Relaxed crystal structures

CuNiMnO4 (Imma), relaxed in r2SCAN+U:
{"group": "Imma", "cell": {"a": 5.815, "b": 5.729, "c": 8.472}, "sites": [["Cu", "4e", 0, 0.25, 0.6383], ["Ni", "4c", 0.25, 0.25, 0.25], ["Mn", "4a", 0, 0, 0], ["O", "8h", 0, 0.012, 0.2251], ["O", "8i", 0.2219, 0.25, 0.0056]]}

CuNiMnO4 (Imma), relaxed in r2SCANh:
{"group": "Imma", "cell": {"a": 5.803, "b": 5.691, "c": 8.493}, "sites": [["Cu", "4e", 0, 0.25, 0.6433], ["Ni", "4c", 0.25, 0.25, 0.25], ["Mn", "4a", 0, 0, 0], ["O", "8h", 0, 0.0083, 0.2218], ["O", "8i", 0.2201, 0.25, 0.0067]]}

K2NaMnO4 (Fddd), relaxed in r2SCAN+U:
{"group": "Fddd", "origin": 2, "cell": {"a": 10.355, "b": 11.293, "c": 17.022}, "sites": [["K", "16e", 0.3052, 0.125, 0.125], ["K", "16g", 0.125, 0.125, 0.5148], ["Na", "16g", 0.125, 0.125, 0.283], ["Mn", "16f", 0.125, 0.3819, 0.125], ["O", "32h", 0.0066, 0.03, 0.3811], ["O", "32h", 0.1157, 0.2947, 0.2058]]}

SrMnGe2O6 (C2/c), relaxed in r2SCAN+U:
{"group": "C2/c", "cell": {"a": 10.395, "b": 9.42, "c": 5.529, "beta": 104.74}, "sites": [["Sr", "4e", 0, 0.1914, 0.25], ["Mn", "4e", 0, 0.5936, 0.25], ["Ge", "8f", 0.2178, 0.0953, 0.7812], ["O", "8f", 0.1108, 0.413, 0.1392], ["O", "8f", 0.142, 0.2544, 0.6823], ["O", "8f", 0.1465, 0.0219, 0.0181]]}

BaMn2O4 (P21/m), relaxed in r2SCAN+U:
{"group": "P2_1/m", "cell": {"a": 5.696, "b": 4.641, "c": 7.52, "beta": 100.88}, "sites": [["Ba", "2e", 0.2264, 0.25, 0.4091], ["Mn", "2e", 0.3484, 0.25, 0.8843], ["Mn", "2e", 0.8456, 0.25, 0.8951], ["O", "2e", 0.0442, 0.25, 0.7098], ["O", "2e", 0.1433, 0.25, 0.0625], ["O", "2e", 0.5601, 0.25, 0.7085], ["O", "2e", 0.6379, 0.25, 0.0652]]}

BaMn2O4 (Pbcm), relaxed in r2SCAN+U:
{"group": "Pbcm", "cell": {"a": 3.511, "b": 10.581, "c": 10.031}, "sites": [["Ba", "4d", 0.6787, 0.3414, 0.25], ["Mn", "8e", 0.2027, 0.101, 0.0693], ["O", "4c", 0.4484, 0.25, 0], ["O", "4d", 0.2014, 0.1549, 0.25], ["O", "8e", 0.2085, 0.4824, 0.0979]]}

K2NaMnO4 (P21/m), relaxed in r2SCAN+U:
{"group": "P2_1/m", "cell": {"a": 5.88, "b": 5.84, "c": 7.524, "beta": 87.53}, "sites": [["K", "2e", 0.6871, 0.25, 0.5173], ["K", "2e", 0.0974, 0.25, 0.8345], ["Na", "2e", 0.6064, 0.25, 0.0363], ["Mn", "2e", 0.1867, 0.25, 0.2673], ["O", "2e", 0.2018, 0.25, 0.4897], ["O", "2e", 0.9156, 0.25, 0.2001], ["O", "4f", 0.3227, 0.0178, 0.1779]]}
